Relaxed structures from a DFT study of the Rh vacancy on Al-terminated CsCl-type RhAl(210)

They can include metastable forms and reference structures, such as a clean host or a free molecule. Learned potentials proposed many of the starting structures, and made any amorphous part.

A slab (Al42Rh41), relaxed in r2SCAN with the first 36 atoms held:
83
Lattice="8.9356 -6.6602 0 8.9356 6.6602 0 0 0 24" pbc="T T F"
Rh 5.957 -3.996 6.5
Rh 8.936 -3.996 6.5
Rh 11.914 -3.996 6.5
Rh 5.957 2.664 6.5
Rh 8.936 2.664 6.5
Rh 11.914 2.664 6.5
Al 4.468 -1.998 7.166
Al 7.446 -1.998 7.166
Al 10.425 -1.998 7.166
Al 13.403 -1.998 7.166
Al 7.446 4.662 7.166
Al 10.425 4.662 7.166
Rh 0 0 7.832
Rh 2.978 0 7.832
Rh 5.957 0 7.832
Rh 8.936 0 7.832
Rh 11.914 0 7.832
Rh 14.893 0 7.832
Al 7.446 -4.662 8.498
Al 10.425 -4.662 8.498
Al 4.468 1.998 8.498
Al 7.446 1.998 8.498
Al 10.425 1.998 8.498
Al 13.403 1.998 8.498
Rh 5.957 -2.664 9.164
Rh 8.936 -2.664 9.164
Rh 11.914 -2.664 9.164
Rh 5.957 3.996 9.164
Rh 8.936 3.996 9.164
Rh 11.914 3.996 9.164
Al 1.489 -0.666 9.83
Al 4.468 -0.666 9.83
Al 7.446 -0.666 9.83
Al 10.425 -0.666 9.83
Al 13.403 -0.666 9.83
Al 16.382 -0.666 9.83
Rh 8.936 -5.296 10.547
Rh 2.979 1.364 10.531
Rh 5.963 1.37 10.535
Rh 11.909 1.37 10.535
Rh 14.892 1.364 10.531
Rh 8.936 1.382 10.553
Al 4.48 -3.309 11.181
Al 7.45 -3.308 11.179
Al 10.421 -3.308 11.18
Al 13.391 -3.309 11.181
Al 7.45 3.362 11.175
Al 10.422 3.362 11.174
Rh 2.991 -1.316 11.796
Rh 5.963 -1.319 11.806
Rh 8.936 -1.312 11.802
Rh 11.908 -1.319 11.806
Rh 14.881 -1.316 11.796
Rh 8.936 5.364 11.81
Al 1.48 0.674 12.502
Al 4.484 0.704 12.475
Al 7.453 0.711 12.486
Al 10.419 0.711 12.486
Al 13.387 0.704 12.475
Al 16.392 0.674 12.502
Rh 5.978 -3.9 13.238
Rh 8.936 -3.91 13.243
Rh 11.893 -3.9 13.238
Rh 5.952 2.788 13.228
Rh 11.92 2.788 13.228
Rh 8.936 2.869 13.3
Al 7.419 4.814 13.849
Al 10.453 4.814 13.849
Al 4.507 -1.944 13.945
Al 7.455 -1.939 13.932
Al 10.416 -1.939 13.932
Al 13.364 -1.944 13.945
Rh 3.023 0.021 14.364
Rh 5.986 0.039 14.379
Rh 8.936 0.048 14.377
Rh 11.885 0.039 14.38
Rh 14.849 0.021 14.364
Al 7.561 -5.027 15.003
Al 10.311 -5.027 15.003
Al 4.47 1.84 15.04
Al 13.402 1.84 15.04
Al 7.445 1.856 15.048
Al 10.426 1.856 15.048
